Relaxed structures from a DFT study of AlH2F adsorbed on Al-terminated Al3Ta(110)

They can include metastable forms and reference structures, such as a clean host or a free molecule. Learned potentials proposed many of the starting structures, and made any amorphous part.

A slab (Al67FH2Ta18), relaxed in rev-vdW-DF2 with the first 48 atoms held:
88
Lattice="10.8783 0 0 -2.7196 12.8247 0 0 0 25" pbc="T T F"
Al 1.36 2.138 6
Al 4.079 2.138 6
Al 6.799 2.138 6
Al 9.518 2.138 6
Al -1.36 6.412 6
Al 1.36 6.412 6
Al 4.079 6.412 6
Al 6.799 6.412 6
Al -1.36 10.687 6
Al 1.36 10.687 6
Al 4.079 10.687 6
Al 6.799 10.687 6
Al 0 0 7.36
Ta 2.72 0 7.36
Al 5.439 0 7.36
Ta 8.159 0 7.36
Ta 0 4.275 7.36
Al 2.72 4.275 7.36
Ta 5.439 4.275 7.36
Al 8.159 4.275 7.36
Al 0 8.55 7.36
Ta 2.72 8.55 7.36
Al 5.439 8.55 7.36
Ta 8.159 8.55 7.36
Al 1.36 2.138 8.72
Al 4.079 2.138 8.72
Al 6.799 2.138 8.72
Al 9.518 2.138 8.72
Al -1.36 6.412 8.72
Al 1.36 6.412 8.72
Al 4.079 6.412 8.72
Al 6.799 6.412 8.72
Al -1.36 10.687 8.72
Al 1.36 10.687 8.72
Al 4.079 10.687 8.72
Al 6.799 10.687 8.72
Ta 0 0 10.079
Al 2.72 0 10.079
Ta 5.439 0 10.079
Al 8.159 0 10.079
Al 0 4.275 10.079
Ta 2.72 4.275 10.079
Al 5.439 4.275 10.079
Ta 8.159 4.275 10.079
Ta 0 8.55 10.079
Al 2.72 8.55 10.079
Ta 5.439 8.55 10.079
Al 8.159 8.55 10.079
Al 1.358 2.135 11.412
Al 4.078 2.14 11.414
Al 6.798 2.142 11.419
Al 9.516 2.132 11.418
Al 1.361 6.41 11.411
Al 4.082 6.41 11.4
Al 6.799 6.413 11.438
Al 9.517 6.412 11.387
Al -1.362 10.685 11.396
Al 1.363 10.691 11.409
Al 4.084 10.693 11.402
Al 6.8 10.685 11.441
Ta 2.719 0.005 12.788
Ta -0.003 4.271 12.79
Ta 5.433 4.294 12.804
Ta 8.182 8.542 12.777
Ta 2.727 8.551 12.776
Ta 5.43 12.813 12.797
Al 5.433 0.01 13.005
Al 2.711 4.269 12.997
Al 8.152 4.295 13.045
Al 0.025 8.554 12.963
Al 5.452 8.555 12.961
Al 8.151 12.807 13.048
Al -1.326 6.424 13.989
Al 4.047 6.406 14.021
Al -1.328 10.688 14.006
Al 1.362 10.686 14.05
Al 4.05 10.692 14.026
Al 1.356 2.135 14.051
Al 4.086 2.149 14.053
Al 6.801 2.136 14.059
Al 9.512 2.132 14.058
Al 1.361 6.415 14.05
Al 6.759 6.42 14.164
Al 6.764 10.687 14.187
Al 7.906 8.662 15.536
H 6.799 10.046 15.829
F 6.848 7.179 15.908
H 8.914 8.809 16.763

A slab (Al67FH2Ta18), relaxed in rev-vdW-DF2 with the first 48 atoms held:
88
Lattice="10.8783 0 0 -2.7196 12.8247 0 0 0 25" pbc="T T F"
Al 1.36 2.138 6
Al 4.079 2.138 6
Al 6.799 2.138 6
Al 9.518 2.138 6
Al -1.36 6.412 6
Al 1.36 6.412 6
Al 4.079 6.412 6
Al 6.799 6.412 6
Al -1.36 10.687 6
Al 1.36 10.687 6
Al 4.079 10.687 6
Al 6.799 10.687 6
Al 0 0 7.36
Ta 2.72 0 7.36
Al 5.439 0 7.36
Ta 8.159 0 7.36
Ta 0 4.275 7.36
Al 2.72 4.275 7.36
Ta 5.439 4.275 7.36
Al 8.159 4.275 7.36
Al 0 8.55 7.36
Ta 2.72 8.55 7.36
Al 5.439 8.55 7.36
Ta 8.159 8.55 7.36
Al 1.36 2.138 8.72
Al 4.079 2.138 8.72
Al 6.799 2.138 8.72
Al 9.518 2.138 8.72
Al -1.36 6.412 8.72
Al 1.36 6.412 8.72
Al 4.079 6.412 8.72
Al 6.799 6.412 8.72
Al -1.36 10.687 8.72
Al 1.36 10.687 8.72
Al 4.079 10.687 8.72
Al 6.799 10.687 8.72
Ta 0 0 10.079
Al 2.72 0 10.079
Ta 5.439 0 10.079
Al 8.159 0 10.079
Al 0 4.275 10.079
Ta 2.72 4.275 10.079
Al 5.439 4.275 10.079
Ta 8.159 4.275 10.079
Ta 0 8.55 10.079
Al 2.72 8.55 10.079
Ta 5.439 8.55 10.079
Al 8.159 8.55 10.079
Al 1.361 2.13 11.422
Al 4.08 2.133 11.423
Al 6.799 2.141 11.399
Al 9.522 2.143 11.402
Al -1.36 6.416 11.412
Al 1.362 6.412 11.418
Al 4.08 6.41 11.415
Al 6.802 6.42 11.411
Al -1.361 10.69 11.401
Al 1.364 10.688 11.4
Al 4.08 10.687 11.416
Al 6.8 10.684 11.414
Ta 2.726 0.003 12.803
Ta -0.003 4.272 12.781
Ta 5.455 4.276 12.781
Ta 2.726 8.547 12.795
Ta 8.163 8.552 12.79
Ta 5.443 12.822 12.777
Al -0.002 0.023 12.985
Al 5.452 0.023 12.987
Al 2.725 4.246 13.043
Al 8.166 4.292 12.991
Al 0.006 8.545 13.023
Al 5.445 8.551 13.01
Al 6.84 2.153 14.023
Al 9.493 2.151 14.026
Al 6.806 6.409 14.048
Al -1.37 10.684 14.023
Al 1.382 10.684 14.022
Al 1.284 2.178 14.136
Al 4.173 2.184 14.135
Al -1.348 6.408 14.051
Al 1.366 6.405 14.056
Al 4.087 6.406 14.053
Al 4.092 10.692 14.054
Al 6.803 10.692 14.053
Al 2.735 0.464 15.499
H 1.517 1.73 15.811
H 3.946 1.735 15.81
F 0.021 12.309 16.863

A slab (Al67FH2Ta18), relaxed in rev-vdW-DF2 with the first 48 atoms held:
88
Lattice="10.8783 0 0 -2.7196 12.8247 0 0 0 25" pbc="T T F"
Al 1.36 2.138 6
Al 4.079 2.138 6
Al 6.799 2.138 6
Al 9.518 2.138 6
Al -1.36 6.412 6
Al 1.36 6.412 6
Al 4.079 6.412 6
Al 6.799 6.412 6
Al -1.36 10.687 6
Al 1.36 10.687 6
Al 4.079 10.687 6
Al 6.799 10.687 6
Al 0 0 7.36
Ta 2.72 0 7.36
Al 5.439 0 7.36
Ta 8.159 0 7.36
Ta 0 4.275 7.36
Al 2.72 4.275 7.36
Ta 5.439 4.275 7.36
Al 8.159 4.275 7.36
Al 0 8.55 7.36
Ta 2.72 8.55 7.36
Al 5.439 8.55 7.36
Ta 8.159 8.55 7.36
Al 1.36 2.138 8.72
Al 4.079 2.138 8.72
Al 6.799 2.138 8.72
Al 9.518 2.138 8.72
Al -1.36 6.412 8.72
Al 1.36 6.412 8.72
Al 4.079 6.412 8.72
Al 6.799 6.412 8.72
Al -1.36 10.687 8.72
Al 1.36 10.687 8.72
Al 4.079 10.687 8.72
Al 6.799 10.687 8.72
Ta 0 0 10.079
Al 2.72 0 10.079
Ta 5.439 0 10.079
Al 8.159 0 10.079
Al 0 4.275 10.079
Ta 2.72 4.275 10.079
Al 5.439 4.275 10.079
Ta 8.159 4.275 10.079
Ta 0 8.55 10.079
Al 2.72 8.55 10.079
Ta 5.439 8.55 10.079
Al 8.159 8.55 10.079
Al 1.361 2.133 11.411
Al 4.078 2.132 11.412
Al 6.799 2.138 11.415
Al 9.517 2.139 11.416
Al -1.361 6.418 11.421
Al 1.358 6.407 11.398
Al 4.08 6.409 11.396
Al 6.802 6.417 11.423
Al -1.359 10.684 11.402
Al 1.36 10.69 11.415
Al 4.079 10.69 11.416
Al 6.797 10.685 11.404
Ta 2.719 0 12.79
Ta 8.156 0.005 12.795
Ta 0.008 4.277 12.777
Ta 5.432 4.282 12.789
Ta 8.155 8.541 12.82
Ta 2.719 8.552 12.777
Al -0.003 0.009 13.021
Al 5.438 0 13.012
Al 2.717 4.257 12.985
Al 8.157 4.311 13.036
Al 0.008 8.528 12.989
Al 5.427 8.534 12.978
Al 1.353 2.145 14.05
Al 1.391 6.396 14.02
Al 4.038 6.395 14.015
Al -1.347 10.697 14.021
Al 6.785 10.689 14.024
Al 4.079 2.143 14.05
Al 6.797 2.146 14.053
Al 9.518 2.149 14.054
Al -1.275 6.372 14.126
Al 6.71 6.386 14.125
Al 1.36 10.683 14.053
Al 4.073 10.684 14.054
Al 8.284 8.133 15.586
H -1.419 6.788 15.801
F 6.908 6.918 15.912
H 8.493 8.984 16.914

A slab (Al67FH2Ta18), relaxed in rev-vdW-DF2 with the first 48 atoms held:
88
Lattice="10.8783 0 0 -2.7196 12.8247 0 0 0 25" pbc="T T F"
Al 1.36 2.138 6
Al 4.079 2.138 6
Al 6.799 2.138 6
Al 9.518 2.138 6
Al -1.36 6.412 6
Al 1.36 6.412 6
Al 4.079 6.412 6
Al 6.799 6.412 6
Al -1.36 10.687 6
Al 1.36 10.687 6
Al 4.079 10.687 6
Al 6.799 10.687 6
Al 0 0 7.36
Ta 2.72 0 7.36
Al 5.439 0 7.36
Ta 8.159 0 7.36
Ta 0 4.275 7.36
Al 2.72 4.275 7.36
Ta 5.439 4.275 7.36
Al 8.159 4.275 7.36
Al 0 8.55 7.36
Ta 2.72 8.55 7.36
Al 5.439 8.55 7.36
Ta 8.159 8.55 7.36
Al 1.36 2.138 8.72
Al 4.079 2.138 8.72
Al 6.799 2.138 8.72
Al 9.518 2.138 8.72
Al -1.36 6.412 8.72
Al 1.36 6.412 8.72
Al 4.079 6.412 8.72
Al 6.799 6.412 8.72
Al -1.36 10.687 8.72
Al 1.36 10.687 8.72
Al 4.079 10.687 8.72
Al 6.799 10.687 8.72
Ta 0 0 10.079
Al 2.72 0 10.079
Ta 5.439 0 10.079
Al 8.159 0 10.079
Al 0 4.275 10.079
Ta 2.72 4.275 10.079
Al 5.439 4.275 10.079
Ta 8.159 4.275 10.079
Ta 0 8.55 10.079
Al 2.72 8.55 10.079
Ta 5.439 8.55 10.079
Al 8.159 8.55 10.079
Al 1.362 2.132 11.401
Al 4.08 2.139 11.439
Al 6.798 2.139 11.394
Al 9.519 2.135 11.412
Al -1.358 6.416 11.41
Al 1.363 6.417 11.402
Al 4.079 6.41 11.436
Al 6.797 6.411 11.394
Al -1.362 10.69 11.414
Al 1.357 10.693 11.417
Al 4.076 10.682 11.418
Al 6.796 10.685 11.413
Ta 2.704 0.014 12.8
Ta 0.003 4.276 12.777
Ta 5.464 4.275 12.761
Ta 2.705 8.537 12.801
Ta 8.154 8.553 12.79
Ta 5.433 12.821 12.791
Al 5.431 0.011 13.05
Al 2.732 4.275 12.958
Al 8.178 4.274 12.968
Al 5.43 8.534 13.047
Al -0.012 8.559 13.002
Al 8.146 12.82 13
Al 1.325 2.132 14.024
Al 6.814 2.145 14.005
Al 1.323 6.417 14.024
Al 6.816 6.404 14.004
Al 9.51 6.409 14.05
Al 9.51 2.141 14.052
Al -1.359 10.699 14.053
Al 1.357 10.684 14.06
Al 4.068 10.681 14.059
Al 6.791 10.685 14.053
Al 4.042 2.135 14.182
Al 4.042 6.412 14.181
Al 5.032 4.274 15.459
H 3.997 2.867 15.814
H 3.997 5.681 15.813
F 6.116 4.275 16.745
